Relaxed surfaces of BiICl2 (C2/m)

Miller indices refer to the conventional cell with roughly a = 6.8 Å, b = 13.1 Å, c = 6.4 Å, beta = 99.8°. A slab's termination, or an adsorbate's site, needn't be the most stable one. Unless it was free, the lattice is the bulk crystal's, which may come from another functional.

A (001) slab (4 Bi, 8 Cl and 4 I atoms), relaxed in r2SCAN+rVV10:
16
Lattice="6.7518 0 0 3.3759 6.5518 0 0 0 24.391" pbc="T T F"
I 4.495 0 7.179
Cl 7.916 2.429 7.468
Cl 4.54 4.123 7.468
Bi 5.694 2.15 9.009
Bi 2.318 4.402 9.009
Cl 3.459 2.42 10.545
Cl 6.835 4.132 10.545
I 0.145 0 10.835
I 3.359 0 13.556
Cl 6.797 2.42 13.846
Cl 3.421 4.132 13.846
Bi 4.562 2.15 15.382
Bi 7.938 4.402 15.382
Cl 2.34 2.429 16.923
Cl 5.716 4.123 16.923
I 5.761 0 17.212

A (11-2) slab (8 Bi, 16 Cl and 8 I atoms), relaxed in r2SCAN+rVV10:
32
Lattice="7.3704 0 0 1.6812 12.7067 0 0 0 29.1175" pbc="T T F"
Cl 7.736 8.586 7.248
Cl 4.457 10.302 8.302
I 7.907 12.124 9.077
Bi 6.862 9.458 9.372
Cl 2.661 1.021 10.128
Bi 3.292 11.201 10.586
I 1.877 8.571 11.159
Cl 6.949 2.957 11.261
Cl 5.397 10.448 11.868
I 3.246 4.775 11.966
Bi 1.883 2.063 12.506
Cl 2.362 12.347 12.899
Cl 6.872 6.275 13.158
Bi 5.703 3.794 13.528
I 4.341 1.108 14.071
Cl 3.843 8.147 14.356
Cl 0.628 2.948 14.761
I 7.501 9.986 15.046
Bi 6.139 7.3 15.59
Cl 4.97 4.819 15.959
Cl 3.791 11.454 16.219
Bi 2.589 9.032 16.612
Cl 6.445 0.646 17.249
I 1.225 6.319 17.152
Cl 4.893 8.137 17.857
I 2.594 2.523 17.959
Bi 2.86 12.6 18.532
Cl 1.81 10.074 18.99
Bi 4.98 1.636 19.745
I 5.616 11.676 20.041
Cl 7.385 0.792 20.815
Cl 4.106 2.508 21.87

A (111) slab (6 Bi, 12 Cl and 6 I atoms), relaxed in r2SCAN+rVV10:
24
Lattice="7.3704 0 0 -3.782 9.3833 0 0 0 26.6786" pbc="T T F"
I 1.914 0.033 7.185
Cl -0.253 5.696 8.37
Cl 5.757 1.307 8.746
Bi 0.527 8.022 8.656
Cl 2.907 7.252 9.746
Bi 0.505 0.358 9.872
Cl 1.444 2.863 10.201
I 5.096 4.429 11.293
I -0.591 8.504 11.271
Cl 6.778 0.693 12.387
Bi 0.225 3.284 12.656
Cl 1.506 5.682 12.829
Cl 2.502 2.279 13.85
Bi 3.783 4.677 14.022
Cl -2.77 7.268 14.291
I -1.088 3.532 15.386
I 0.817 8.84 15.407
Cl 2.565 5.098 16.477
Bi 3.503 7.603 16.806
Cl 1.101 0.709 16.933
Cl -1.749 6.654 17.932
Bi -0.301 9.323 18.023
Cl 4.261 2.265 18.309
I 2.094 7.928 19.494

A (001) slab (6 Bi, 12 Cl and 6 I atoms), relaxed in r2SCAN+rVV10 with the first 8 atoms held:
24
Lattice="6.7518 0 0 3.3759 6.5518 0 0 0 30.6795" pbc="T T F"
I 3.353 0 13.519
Cl 6.827 2.401 13.794
Cl 3.451 4.151 13.794
Bi 4.587 2.145 15.34
Bi 7.963 4.407 15.34
Cl 2.347 2.401 16.886
Cl 5.722 4.151 16.886
I 5.821 0 17.161
I 4.495 0 7.179
Cl 7.916 2.429 7.468
Cl 4.54 4.123 7.468
Bi 5.694 2.15 9.009
Bi 2.318 4.402 9.009
Cl 3.459 2.42 10.545
Cl 6.835 4.132 10.545
I 0.145 0 10.835
I 2.277 0 19.845
Cl 5.714 2.42 20.135
Cl 2.338 4.132 20.135
Bi 3.48 2.15 21.67
Bi 6.856 4.402 21.67
Cl 1.258 2.429 23.212
Cl 4.633 4.123 23.212
I 4.679 0 23.501
